Relaxed structures from a DFT study of interstitial C at the coincidence interface of tetragonal MoSi2(110) with β-Si3N4(0001)

They can include metastable forms and reference structures, such as a clean host or a free molecule. Learned potentials proposed many of the starting structures, and made any amorphous part.

A periodic cell (CMo18N32Si60), relaxed in r2SCAN with the first 23 atoms held:
111
Lattice="6.7653 3.9183 0 -6.7868 3.9183 0 -1.0811 -1.0037 25.6823" pbc="T T T"
Si 0.941 5.972 0.062
Si -1.413 4.756 0.24
Mo -3.772 3.502 0.374
Si 0.759 0.897 0.512
Mo 5.305 3.437 0.501
Si 3.086 4.744 0.546
Mo 0.748 3.453 0.586
N -0.237 2.461 22.421
N 4.633 2.502 22.407
N -4.623 2.764 22.398
Si 1.504 2.248 22.485
Si 3.913 4.116 22.478
Si 1.093 5.274 22.542
N 2.167 3.876 22.606
N -2.298 1.153 23.783
N 2.047 1.276 23.806
Si -4.085 3.576 23.821
Si -1.153 2.476 23.9
N -2.33 3.887 23.904
Si -1.728 5.633 23.895
N 0.05 5.395 23.954
Si -2.576 1.001 25.525
Si 1.743 1.267 25.553
Si -2.608 4.076 2.539
Si -0.348 0.149 2.627
Si 4.182 2.748 2.629
Si -4.85 2.781 2.616
Mo -2.592 1.479 2.696
Mo 1.93 1.454 2.691
Si -0.351 2.758 2.678
Si 1.928 4.069 2.675
Mo -0.341 5.383 2.662
Si -1.434 4.703 4.85
Si 0.835 0.789 4.861
Si -1.442 2.089 4.902
Si 3.078 2.088 4.883
Mo -3.692 3.398 4.885
Mo 0.815 3.395 4.903
Mo 5.335 3.395 4.891
Si 3.086 4.71 4.867
Si 0.804 6 4.864
Si -0.283 0.101 7.139
Mo -2.539 1.411 7.112
Mo 1.982 1.416 7.103
Si -4.795 2.725 7.107
Si -0.285 2.718 7.139
Si 4.243 2.723 7.112
Si -2.556 4.021 7.133
Si 1.985 4.033 7.132
Mo -0.284 5.332 7.105
Si 3.151 2.056 9.348
Mo 0.848 3.346 9.306
Mo 5.411 3.338 9.319
Mo -3.644 3.37 9.333
Si 0.885 0.728 9.359
Si -1.404 2.04 9.384
Si -1.412 4.668 9.367
Si 3.135 4.656 9.406
Si 0.879 5.976 9.367
C 0.722 3.256 11.417
Si -0.241 0.018 11.533
Mo -2.514 1.276 11.547
Mo 1.956 1.53 11.493
Mo -0.151 5.227 11.511
Si -2.57 3.985 11.559
Si 2.17 4.209 12.056
Si -4.73 2.959 12.202
Si 4.508 2.461 12.255
Si -0.682 2.514 12.396
Si 1.498 2.25 13.935
N 2.055 4.004 13.894
Si 3.88 4.325 13.941
Si 0.797 5.367 13.933
N -0.242 2.505 14.048
N 4.441 2.666 14.01
N -4.897 2.822 13.959
N -2.462 3.936 15.166
Si -1.36 2.561 15.347
Si -4.216 3.701 15.273
Si -1.819 5.577 15.307
N -2.41 1.159 15.411
N 1.926 1.415 15.379
N -0.076 5.346 15.408
N -4.709 2.869 16.735
N 2.085 3.932 16.721
Si 1.389 2.303 16.772
N -0.369 2.501 16.779
N 4.555 2.507 16.777
Si 3.846 4.13 16.78
Si 1.021 5.351 16.767
N -2.386 1.042 18.209
N 1.882 1.417 18.186
Si -1.36 2.485 18.198
Si -4.177 3.72 18.156
N -2.414 3.912 18.151
N 0.062 5.356 18.217
Si -1.701 5.536 18.179
Si 1.419 2.276 19.623
N -0.342 2.458 19.61
N 4.629 2.473 19.617
N -4.663 2.852 19.587
N 2.132 3.896 19.643
Si 3.894 4.086 19.629
Si 1.081 5.323 19.637
N -2.349 1.031 21.036
N 1.943 1.391 21.028
Si -1.31 2.461 21.049
Si -4.127 3.69 21.01
Si -1.653 5.509 21.032
N -2.367 3.887 21.075
N 0.103 5.317 21.082

A periodic cell (CMo18N32Si60), relaxed in r2SCAN with the first 23 atoms held:
111
Lattice="6.7653 3.9183 0 -6.7868 3.9183 0 -1.0811 -1.0037 25.6823" pbc="T T T"
Si 0.941 5.972 0.062
Si -1.413 4.756 0.24
Mo -3.772 3.502 0.374
Si 0.759 0.897 0.512
Mo 5.305 3.437 0.501
Si 3.086 4.744 0.546
Mo 0.748 3.453 0.586
N -0.237 2.461 22.421
N 4.633 2.502 22.407
N -4.623 2.764 22.398
Si 1.504 2.248 22.485
Si 3.913 4.116 22.478
Si 1.093 5.274 22.542
N 2.167 3.876 22.606
N -2.298 1.153 23.783
N 2.047 1.276 23.806
Si -4.085 3.576 23.821
Si -1.153 2.476 23.9
N -2.33 3.887 23.904
Si -1.728 5.633 23.895
N 0.05 5.395 23.954
Si -2.576 1.001 25.525
Si 1.743 1.267 25.553
Si -2.624 4.087 2.544
Si -0.364 0.164 2.63
Si -4.867 2.792 2.619
Si 4.165 2.764 2.633
Mo -2.611 1.492 2.706
Mo 1.913 1.467 2.697
Si -0.369 2.773 2.68
Si 1.912 4.085 2.68
Mo -0.357 5.392 2.672
Si 0.807 0.812 4.861
Si -1.469 2.116 4.913
Si 3.051 2.113 4.89
Mo -3.723 3.425 4.897
Mo 0.788 3.42 4.916
Mo 5.305 3.42 4.898
Si -1.465 4.732 4.854
Si 3.056 4.735 4.88
Si 0.775 6.027 4.876
Si -0.318 0.143 7.127
Mo -2.572 1.439 7.129
Mo 1.934 1.456 7.11
Si -4.832 2.757 7.122
Si 4.202 2.762 7.124
Si -2.592 4.053 7.142
Mo -0.331 5.377 7.115
Si -0.316 2.769 7.156
Si 1.919 4.063 7.163
Si 3.045 2.068 9.317
Mo -3.688 3.399 9.319
Si 0.832 0.791 9.382
Si -1.43 2.094 9.405
Mo 0.81 3.425 9.358
Mo 5.347 3.376 9.354
Si -1.431 4.685 9.398
Si 3.045 4.735 9.411
Si 0.82 6.016 9.371
Si 4.069 2.765 11.414
Si -0.272 0.188 11.538
Mo -2.582 1.381 11.527
Mo 1.949 1.421 11.497
Si -2.618 3.982 11.6
Mo -0.377 5.402 11.671
Si 1.914 4.005 11.839
Si -0.445 2.619 12.186
Si -4.662 2.902 12.235
C -1.357 6.117 13.101
Si 1.493 2.16 13.843
N 2.103 3.9 13.814
Si 3.878 4.338 13.816
N -0.235 2.496 13.949
N -4.881 2.738 13.995
Si 0.893 5.25 13.957
N 4.705 2.627 14.072
N -2.443 3.875 15.177
N -2.388 1.082 15.345
N 1.955 1.378 15.335
Si -1.33 2.491 15.271
Si -4.205 3.655 15.275
N -0.008 5.231 15.431
Si -1.737 5.447 15.43
Si 1.413 2.258 16.733
N -0.35 2.44 16.729
N -4.682 2.832 16.747
N 2.127 3.883 16.706
Si 3.882 4.091 16.749
N 4.595 2.46 16.8
Si 1.073 5.299 16.79
N -2.384 3.882 18.149
N -2.36 1.009 18.179
N 1.904 1.392 18.169
Si -1.332 2.45 18.165
Si -4.152 3.696 18.16
N 0.092 5.319 18.226
Si -1.67 5.5 18.213
Si 1.436 2.258 19.608
N -0.327 2.435 19.59
N 4.649 2.459 19.623
N -4.644 2.837 19.592
N 2.152 3.879 19.634
Si 3.913 4.073 19.617
Si 1.103 5.306 19.648
N -2.34 1.024 21.025
N 1.951 1.385 21.024
Si -1.298 2.452 21.038
Si -4.117 3.685 21.014
Si -1.644 5.501 21.044
N -2.355 3.88 21.071
N 0.112 5.307 21.081

A periodic cell (CMo18N32Si60), relaxed in r2SCAN with the first 23 atoms held:
111
Lattice="6.7653 3.9183 0 -6.7868 3.9183 0 -1.0811 -1.0037 25.6823" pbc="T T T"
Si 0.941 5.972 0.062
Si -1.413 4.756 0.24
Mo -3.772 3.502 0.374
Si 0.759 0.897 0.512
Mo 5.305 3.437 0.501
Si 3.086 4.744 0.546
Mo 0.748 3.453 0.586
N -0.237 2.461 22.421
N 4.633 2.502 22.407
N -4.623 2.764 22.398
Si 1.504 2.248 22.485
Si 3.913 4.116 22.478
Si 1.093 5.274 22.542
N 2.167 3.876 22.606
N -2.298 1.153 23.783
N 2.047 1.276 23.806
Si -4.085 3.576 23.821
Si -1.153 2.476 23.9
N -2.33 3.887 23.904
Si -1.728 5.633 23.895
N 0.05 5.395 23.954
Si -2.576 1.001 25.525
Si 1.743 1.267 25.553
Si -2.607 4.079 2.545
Si -0.347 0.153 2.632
Si -4.848 2.784 2.623
Si 4.185 2.755 2.64
Mo -2.592 1.484 2.707
Mo 1.931 1.46 2.7
Si -0.349 2.764 2.686
Si 1.929 4.075 2.681
Mo -0.337 5.384 2.675
Si 0.841 0.796 4.871
Si -1.437 2.097 4.916
Si 3.085 2.096 4.897
Mo -3.691 3.41 4.901
Mo 0.821 3.404 4.923
Mo 5.338 3.402 4.907
Si -1.433 4.717 4.863
Si 3.089 4.716 4.885
Si 0.805 6.013 4.877
Si -0.266 0.122 7.146
Mo -2.529 1.416 7.134
Mo 1.991 1.429 7.122
Si -4.79 2.729 7.12
Si -2.549 4.032 7.148
Mo -0.285 5.354 7.125
Si -0.267 2.746 7.154
Si 4.242 2.734 7.152
Si 1.97 4.034 7.171
Mo -3.63 3.355 9.331
Si 0.905 0.785 9.362
Si -1.372 2.065 9.383
Si 3.134 2.063 9.411
Mo 0.869 3.385 9.357
Mo 5.404 3.367 9.365
Si -1.393 4.655 9.383
Si 3.111 4.684 9.428
Si 0.881 5.965 9.405
Mo 2.007 1.412 11.539
C 5.24 3.267 11.537
Si -2.513 3.862 11.542
Si 0.129 0.036 11.562
Mo -2.475 1.229 11.553
Mo -0.294 5.347 11.551
Si 1.899 4.003 11.866
Si -0.387 2.721 12.155
Si -4.575 2.778 12.23
Si -2.668 6.065 12.47
N 1.975 3.938 13.835
Si 1.424 2.175 13.874
N -0.323 2.44 13.914
Si 0.759 5.295 13.905
N -4.868 2.707 13.971
Si 3.764 4.292 13.956
N 4.343 2.633 14.101
N -2.497 3.912 15.154
N 1.851 1.357 15.341
Si -1.394 2.528 15.268
Si -4.248 3.656 15.265
Si -1.847 5.542 15.349
N -2.457 1.133 15.397
N -0.104 5.313 15.401
Si 1.354 2.267 16.734
N -0.403 2.473 16.721
N -4.731 2.839 16.737
N 2.062 3.897 16.694
N 4.539 2.484 16.805
Si 3.824 4.105 16.776
Si 1 5.32 16.756
Si -4.195 3.703 18.147
N -2.43 3.895 18.145
N -2.401 1.025 18.198
N 1.857 1.399 18.163
Si -1.376 2.468 18.164
N 0.052 5.329 18.217
Si -1.711 5.515 18.194
Si 1.409 2.264 19.604
N -0.354 2.447 19.585
N 4.625 2.462 19.625
N -4.673 2.843 19.587
N 2.128 3.883 19.635
Si 3.89 4.076 19.625
Si 1.076 5.31 19.633
N -2.351 1.026 21.031
N 1.935 1.388 21.021
Si -1.31 2.456 21.038
Si -4.132 3.687 21.004
Si -1.654 5.502 21.036
N -2.369 3.881 21.074
N 0.102 5.309 21.084

A periodic cell (CMo18N32Si60), relaxed in r2SCAN with the first 23 atoms held:
111
Lattice="6.7653 3.9183 0 -6.7868 3.9183 0 -1.0811 -1.0037 25.6823" pbc="T T T"
Si 0.941 5.972 0.062
Si -1.413 4.756 0.24
Mo -3.772 3.502 0.374
Si 0.759 0.897 0.512
Mo 5.305 3.437 0.501
Si 3.086 4.744 0.546
Mo 0.748 3.453 0.586
N -0.237 2.461 22.421
N 4.633 2.502 22.407
N -4.623 2.764 22.398
Si 1.504 2.248 22.485
Si 3.913 4.116 22.478
Si 1.093 5.274 22.542
N 2.167 3.876 22.606
N -2.298 1.153 23.783
N 2.047 1.276 23.806
Si -4.085 3.576 23.821
Si -1.153 2.476 23.9
N -2.33 3.887 23.904
Si -1.728 5.633 23.895
N 0.05 5.395 23.954
Si -2.576 1.001 25.525
Si 1.743 1.267 25.553
Si -0.362 0.134 2.639
Si 4.168 2.735 2.636
Si -4.865 2.765 2.624
Si -2.623 4.061 2.55
Mo 1.912 1.439 2.712
Mo -2.611 1.462 2.717
Si -0.365 2.743 2.682
Si 1.915 4.054 2.688
Mo -0.357 5.364 2.682
Si 0.814 0.759 4.886
Si -1.462 2.061 4.928
Si 3.056 2.061 4.912
Mo -3.72 3.373 4.905
Mo 0.794 3.367 4.933
Mo 5.31 3.368 4.921
Si -1.462 4.679 4.857
Si 3.061 4.681 4.894
Si 0.779 5.976 4.883
Mo -2.572 1.378 7.147
Mo 1.955 1.369 7.146
Si -4.822 2.687 7.132
Si -2.575 3.989 7.135
Mo -0.328 5.291 7.119
Si -0.319 0.069 7.173
Si -0.301 2.682 7.175
Si 4.202 2.688 7.162
Si 1.933 3.977 7.18
Si 0.765 5.882 9.308
Si 0.842 0.71 9.433
Si -1.413 2.006 9.439
Mo -3.668 3.3 9.359
Mo 0.837 3.3 9.368
Mo 5.354 3.31 9.358
Si -1.434 4.606 9.411
Si 3.098 4.583 9.44
Si 3.09 1.993 9.48
Si -4.915 2.53 11.343
Mo -0.259 5.259 11.54
Si -0.353 0.037 11.611
Mo 1.997 1.237 11.622
Mo -2.586 1.338 11.584
Si -2.506 3.915 11.693
Si 1.968 3.822 11.838
Si 4.392 2.544 12.172
Si -0.371 2.599 12.198
C -3.968 3.163 12.772
N 2.091 4.008 13.788
Si 0.943 5.435 13.826
Si 1.513 2.251 13.912
Si 3.899 4.309 13.907
N -0.211 2.503 13.965
N 4.452 2.657 13.961
N -4.573 2.838 13.995
N -2.344 3.992 15.196
Si -1.293 2.576 15.289
N 0.061 5.474 15.323
Si -1.7 5.63 15.258
N -2.356 1.174 15.363
N 1.977 1.449 15.376
Si -4.081 3.778 15.352
N -0.319 2.526 16.747
N 4.639 2.542 16.739
N 2.146 3.967 16.688
Si 3.911 4.157 16.747
Si 1.096 5.401 16.731
Si 1.439 2.342 16.761
N -4.626 2.91 16.755
N -2.342 1.066 18.188
N 1.927 1.453 18.183
Si -1.317 2.512 18.172
Si -4.126 3.756 18.179
N -2.366 3.944 18.154
N 0.116 5.384 18.178
Si -1.647 5.566 18.152
Si 1.446 2.299 19.62
N -0.316 2.476 19.601
N 4.666 2.493 19.597
N -4.636 2.874 19.59
N 2.162 3.917 19.631
Si 3.927 4.107 19.61
Si 1.109 5.343 19.621
N -2.335 1.038 21.033
N 1.957 1.404 21.027
Si -1.298 2.47 21.039
Si -4.114 3.7 21.018
Si -1.639 5.522 21.02
N -2.354 3.898 21.074
N 0.118 5.327 21.066

A periodic cell (Mo18N32Si60), relaxed in r2SCAN with the first 23 atoms held:
110
Lattice="6.7653 3.9183 0 -6.7868 3.9183 0 -1.0811 -1.0037 25.6823" pbc="T T T"
Si 0.941 5.972 0.062
Si -1.413 4.756 0.24
Mo -3.772 3.502 0.374
Si 0.759 0.897 0.512
Mo 5.305 3.437 0.501
Si 3.086 4.744 0.546
Mo 0.748 3.453 0.586
N -0.237 2.461 22.421
N 4.633 2.502 22.407
N -4.623 2.764 22.398
Si 1.504 2.248 22.485
Si 3.913 4.116 22.478
Si 1.093 5.274 22.542
N 2.167 3.876 22.606
N -2.298 1.153 23.783
N 2.047 1.276 23.806
Si -4.085 3.576 23.821
Si -1.153 2.476 23.9
N -2.33 3.887 23.904
Si -1.728 5.633 23.895
N 0.05 5.395 23.954
Si -2.576 1.001 25.525
Si 1.743 1.267 25.553
Si -4.852 2.749 2.648
Si -2.612 4.045 2.567
Si -0.351 0.117 2.651
Mo -2.601 1.446 2.736
Mo 1.922 1.421 2.732
Si -0.35 2.73 2.7
Si 4.184 2.719 2.654
Si 1.925 4.037 2.701
Mo -0.346 5.348 2.709
Si 0.836 0.729 4.919
Si 3.077 2.029 4.941
Mo -3.697 3.344 4.943
Si -1.437 4.65 4.903
Si 3.083 4.65 4.921
Si 0.801 5.947 4.918
Si -1.44 2.031 4.952
Mo 0.816 3.338 4.964
Mo 5.332 3.338 4.951
Si -0.281 0.02 7.218
Mo -2.538 1.33 7.18
Mo 1.98 1.336 7.192
Si -4.792 2.641 7.182
Si -0.265 2.645 7.21
Si 4.233 2.639 7.192
Si -2.557 3.941 7.202
Si 1.962 3.939 7.225
Mo -0.282 5.248 7.177
Si -1.366 1.944 9.432
Mo -3.641 3.24 9.416
Mo 5.403 3.228 9.393
Si -1.392 4.55 9.428
Si 3.133 4.524 9.438
Si 0.891 0.656 9.504
Mo 0.88 3.245 9.457
Si 0.868 5.861 9.484
Si 3.123 1.923 9.565
Mo -2.503 1.218 11.531
Si -0.287 -0.172 11.616
Si -2.437 3.858 11.581
Mo -0.216 5.166 11.613
Mo 1.973 1.18 11.752
Si 2.093 3.878 11.833
Si -4.609 2.555 11.924
Si -0.399 2.211 12.242
Si 4.352 2.428 12.224
N -4.842 3.052 13.733
N 2.049 4.112 13.837
Si 0.853 5.534 13.845
Si 1.479 2.421 13.928
N -0.261 2.647 13.933
Si 3.875 4.38 13.869
N 4.399 2.707 13.984
N -2.438 4.029 15.133
Si -4.188 3.82 15.176
N -2.397 1.223 15.349
N 1.907 1.509 15.33
Si -1.366 2.641 15.276
N -0.024 5.491 15.33
Si -1.786 5.663 15.266
N -4.681 2.951 16.643
Si 1.393 2.376 16.744
N -0.368 2.575 16.722
N 4.58 2.572 16.746
N 2.1 4.003 16.68
Si 3.867 4.195 16.734
Si 1.047 5.434 16.712
N 1.884 1.467 18.149
Si -4.163 3.773 18.106
N -2.401 3.966 18.12
Si -1.683 5.59 18.146
N -2.374 1.09 18.18
Si -1.35 2.538 18.162
N 0.084 5.413 18.167
N -4.652 2.889 19.544
Si 1.425 2.306 19.606
N -0.338 2.491 19.586
N 4.644 2.506 19.597
N 2.142 3.926 19.617
Si 3.906 4.121 19.605
Si 1.09 5.357 19.605
N -2.345 1.044 21.029
N 1.942 1.406 21.012
Si -1.305 2.475 21.037
Si -4.126 3.701 20.995
Si -1.647 5.528 21.016
N -2.363 3.902 21.06
N 0.113 5.336 21.06

A periodic cell (CMo18N32Si60), relaxed in r2SCAN with the first 23 atoms held:
111
Lattice="6.7653 3.9183 0 -6.7868 3.9183 0 -1.0811 -1.0037 25.6823" pbc="T T T"
Si 0.941 5.972 0.062
Si -1.413 4.756 0.24
Mo -3.772 3.502 0.374
Si 0.759 0.897 0.512
Mo 5.305 3.437 0.501
Si 3.086 4.744 0.546
Mo 0.748 3.453 0.586
N -0.237 2.461 22.421
N 4.633 2.502 22.407
N -4.623 2.764 22.398
Si 1.504 2.248 22.485
Si 3.913 4.116 22.478
Si 1.093 5.274 22.542
N 2.167 3.876 22.606
N -2.298 1.153 23.783
N 2.047 1.276 23.806
Si -4.085 3.576 23.821
Si -1.153 2.476 23.9
N -2.33 3.887 23.904
Si -1.728 5.633 23.895
N 0.05 5.395 23.954
Si -2.576 1.001 25.525
Si 1.743 1.267 25.553
Si -2.607 4.079 2.546
Si -0.347 0.153 2.633
Si -4.848 2.785 2.626
Si 4.184 2.754 2.637
Mo -2.592 1.482 2.707
Mo 1.93 1.46 2.701
Si -0.35 2.764 2.685
Si 1.929 4.074 2.681
Mo -0.338 5.385 2.675
Si 0.841 0.792 4.876
Si -1.439 2.098 4.916
Si 3.083 2.094 4.896
Mo -3.692 3.407 4.9
Mo 0.82 3.403 4.922
Mo 5.338 3.402 4.907
Si -1.431 4.715 4.86
Si 3.086 4.719 4.885
Si 0.807 6.011 4.88
Mo -2.536 1.428 7.133
Mo 1.991 1.419 7.126
Si -4.792 2.731 7.148
Si 4.24 2.738 7.128
Si -2.536 4.04 7.141
Mo -0.28 5.35 7.119
Si -0.282 0.112 7.156
Si -0.263 2.733 7.155
Si 1.968 4.036 7.168
Mo 0.882 3.353 9.34
Mo 5.392 3.367 9.34
Si 0.869 0.76 9.381
Si -1.38 2.053 9.395
Si 3.136 2.074 9.396
Mo -3.629 3.375 9.36
Si 3.126 4.647 9.421
Si -1.348 4.678 9.377
Si 0.872 5.973 9.418
Si -0.359 0.145 11.521
Mo 2 1.333 11.528
C -3.717 3.24 11.534
Mo -2.606 1.397 11.562
Si -2.233 4.197 11.621
Mo -0.167 5.306 11.57
Si 1.982 3.839 11.864
Si -0.34 2.611 12.179
Si 4.41 2.615 12.187
Si -5.232 2.94 12.444
Si 1.495 2.14 13.893
N -0.242 2.437 13.946
N 2.057 3.892 13.851
Si 3.833 4.305 13.929
N 4.459 2.669 13.969
Si 0.801 5.173 13.969
N -4.956 2.7 14.096
N -2.478 3.9 15.116
Si -1.354 2.531 15.27
Si -4.22 3.643 15.314
Si -1.833 5.548 15.269
N -2.434 1.146 15.388
N 1.92 1.356 15.371
N -0.105 5.231 15.425
Si 1.381 2.268 16.748
N -0.378 2.459 16.731
N 4.557 2.484 16.749
N 2.08 3.899 16.701
N -4.716 2.828 16.772
Si 3.843 4.107 16.76
Si 1.007 5.311 16.774
N -2.419 3.892 18.134
N -2.388 1.019 18.191
N 1.876 1.4 18.178
Si -1.362 2.463 18.163
Si -4.183 3.7 18.168
N 0.055 5.331 18.223
Si -1.707 5.517 18.163
Si 1.415 2.267 19.611
N -0.348 2.446 19.589
N 4.625 2.46 19.605
N -4.667 2.843 19.6
N 2.13 3.887 19.636
Si 3.893 4.076 19.619
Si 1.077 5.313 19.639
N -2.348 1.024 21.028
N 1.94 1.389 21.025
Si -1.309 2.455 21.038
Si -4.128 3.689 21.012
Si -1.655 5.505 21.027
N -2.367 3.883 21.071
N 0.101 5.311 21.085

A periodic cell (CMo18N32Si60), relaxed in r2SCAN with the first 23 atoms held:
111
Lattice="6.7653 3.9183 0 -6.7868 3.9183 0 -1.0811 -1.0037 25.6823" pbc="T T T"
Si 0.941 5.972 0.062
Si -1.413 4.756 0.24
Mo -3.772 3.502 0.374
Si 0.759 0.897 0.512
Mo 5.305 3.437 0.501
Si 3.086 4.744 0.546
Mo 0.748 3.453 0.586
N -0.237 2.461 22.421
N 4.633 2.502 22.407
N -4.623 2.764 22.398
Si 1.504 2.248 22.485
Si 3.913 4.116 22.478
Si 1.093 5.274 22.542
N 2.167 3.876 22.606
N -2.298 1.153 23.783
N 2.047 1.276 23.806
Si -4.085 3.576 23.821
Si -1.153 2.476 23.9
N -2.33 3.887 23.904
Si -1.728 5.633 23.895
N 0.05 5.395 23.954
Si -2.576 1.001 25.525
Si 1.743 1.267 25.553
Si -0.36 0.18 2.635
Si -4.862 2.81 2.632
Si 4.172 2.781 2.643
Si -2.619 4.104 2.551
Mo -2.606 1.51 2.712
Mo 1.919 1.484 2.704
Si -0.364 2.794 2.69
Si 1.915 4.103 2.684
Mo -0.35 5.41 2.686
Si 0.816 0.844 4.875
Si 3.061 2.144 4.903
Si -1.46 2.151 4.924
Mo -3.713 3.457 4.916
Mo 0.798 3.453 4.93
Mo 5.315 3.453 4.913
Si -1.455 4.765 4.876
Si 3.063 4.769 4.893
Si 0.784 6.06 4.897
Si -0.298 0.19 7.137
Mo -2.564 1.492 7.148
Mo 1.949 1.495 7.125
Si 4.216 2.807 7.14
Mo -0.315 5.421 7.143
Si -4.821 2.804 7.165
Si -0.302 2.815 7.176
Si -2.573 4.101 7.174
Si 1.931 4.106 7.179
Si 3.069 2.127 9.338
Mo 5.357 3.456 9.338
Si 0.849 0.849 9.423
Si -1.41 2.155 9.423
Mo -3.667 3.471 9.375
Mo 0.83 3.464 9.369
Si 3.061 4.803 9.418
Si -1.419 4.74 9.473
Si 0.822 6.065 9.461
Si 4.088 2.961 11.355
Mo 2.006 1.482 11.546
Si -0.229 0.172 11.582
Mo -2.554 1.441 11.551
Mo -0.318 5.427 11.646
Si -2.543 3.959 11.767
Si 1.879 4.095 11.845
Si -0.388 2.602 12.196
Si -4.758 2.875 12.216
C -2.401 5.649 12.684
N 2.081 3.892 13.798
Si 3.903 4.145 13.823
Si 1.46 2.166 13.891
Si 0.842 5.25 13.936
N 4.43 2.389 13.954
N -0.257 2.466 13.959
N -4.882 2.722 13.977
N -2.465 3.797 15.186
N -2.358 0.963 15.316
N 1.915 1.329 15.342
Si -1.363 2.421 15.27
Si -4.22 3.612 15.275
Si -1.789 5.41 15.336
N -0.048 5.226 15.412
Si 1.386 2.22 16.737
N -0.375 2.397 16.726
N -4.702 2.79 16.743
N 2.098 3.845 16.693
Si 3.864 4.026 16.734
N 4.569 2.402 16.759
Si 1.039 5.265 16.772
N -2.405 3.845 18.15
N -2.381 0.969 18.162
N 1.885 1.359 18.17
Si -1.355 2.414 18.159
Si -4.17 3.661 18.153
N 0.073 5.288 18.218
Si -1.69 5.466 18.183
Si 1.422 2.236 19.604
N -0.342 2.411 19.584
N 4.636 2.433 19.605
N -4.658 2.815 19.593
N 2.137 3.857 19.632
Si 3.899 4.048 19.608
Si 1.087 5.285 19.64
N -2.347 1.01 21.017
N 1.943 1.375 21.026
Si -1.305 2.441 21.033
Si -4.124 3.675 21.006
Si -1.651 5.493 21.035
N -2.362 3.869 21.072
N 0.105 5.298 21.084

A periodic cell (Mo18N32Si60), relaxed in r2SCAN with the first 23 atoms held:
110
Lattice="6.7653 3.9183 0 -6.7868 3.9183 0 -1.0811 -1.0037 25.6823" pbc="T T T"
Si 0.941 5.972 0.062
Si -1.413 4.756 0.24
Mo -3.772 3.502 0.374
Si 0.759 0.897 0.512
Mo 5.305 3.437 0.501
Si 3.086 4.744 0.546
Mo 0.748 3.453 0.586
N -0.237 2.461 22.421
N 4.633 2.502 22.407
N -4.623 2.764 22.398
Si 1.504 2.248 22.485
Si 3.913 4.116 22.478
Si 1.093 5.274 22.542
N 2.167 3.876 22.606
N -2.298 1.153 23.783
N 2.047 1.276 23.806
Si -4.085 3.576 23.821
Si -1.153 2.476 23.9
N -2.33 3.887 23.904
Si -1.728 5.633 23.895
N 0.05 5.395 23.954
Si -2.576 1.001 25.525
Si 1.743 1.267 25.553
Si -2.642 4.101 2.57
Si -0.384 0.178 2.653
Mo -2.633 1.503 2.74
Mo 1.891 1.479 2.732
Si -4.885 2.808 2.651
Si -0.384 2.793 2.704
Si 4.151 2.782 2.661
Si 1.891 4.1 2.703
Mo -0.377 5.406 2.715
Si 0.774 0.838 4.916
Si 3.02 2.14 4.941
Si -1.494 4.761 4.913
Si 3.022 4.765 4.93
Si 0.742 6.055 4.93
Si -1.502 2.144 4.962
Mo 0.757 3.447 4.97
Mo 5.274 3.449 4.956
Mo -3.755 3.452 4.953
Si -0.372 0.173 7.221
Mo -2.62 1.486 7.2
Mo 1.898 1.491 7.183
Si -4.882 2.797 7.197
Si -0.358 2.801 7.216
Si 4.161 2.807 7.195
Si -2.635 4.097 7.217
Si 1.879 4.103 7.238
Mo -0.373 5.415 7.192
Si 0.764 0.833 9.424
Si 3.031 2.156 9.421
Mo -3.755 3.451 9.421
Mo 0.754 3.463 9.424
Si -1.504 2.144 9.506
Mo 5.273 3.449 9.457
Si -1.462 4.76 9.484
Si 3.009 4.772 9.523
Si 0.75 6.05 9.558
Mo 1.894 1.489 11.52
Si -0.413 0.335 11.606
Si -2.609 4.07 11.59
Mo -2.686 1.483 11.676
Si 1.906 3.974 11.806
Mo -0.355 5.449 11.762
Si 4.136 2.614 11.921
Si -5.091 3.096 12.206
Si -0.468 2.788 12.258
N 4.736 2.563 13.732
Si 1.534 2.173 13.855
N -4.584 2.674 13.85
N 2.205 3.872 13.887
Si 4.022 4.196 13.862
Si 1.061 5.216 13.902
N -0.177 2.513 13.983
N -2.337 3.896 15.13
Si -4.072 3.656 15.231
Si -1.652 5.522 15.173
N -2.287 1.059 15.334
N 1.988 1.333 15.313
Si -1.266 2.499 15.284
N 0.092 5.329 15.325
Si 1.466 2.242 16.72
N -0.293 2.448 16.736
N -4.592 2.817 16.689
N 2.176 3.871 16.687
Si 3.94 4.069 16.72
Si 1.127 5.305 16.734
N -2.123 6.369 16.659
Si -4.105 3.683 18.13
N -2.344 3.875 18.116
Si -1.633 5.5 18.113
N -2.321 0.995 18.158
N 1.944 1.379 18.157
Si -1.295 2.443 18.155
N 0.133 5.33 18.166
Si 1.46 2.25 19.597
N -0.304 2.429 19.587
N 4.673 2.446 19.56
N -4.618 2.831 19.567
N 2.171 3.873 19.617
Si 3.936 4.063 19.593
Si 1.119 5.303 19.617
N -2.329 1.012 21.015
N 1.961 1.382 21.023
Si -1.289 2.447 21.029
Si -4.109 3.679 21.003
Si -1.638 5.505 21.013
N -2.347 3.877 21.057
N 0.123 5.312 21.06
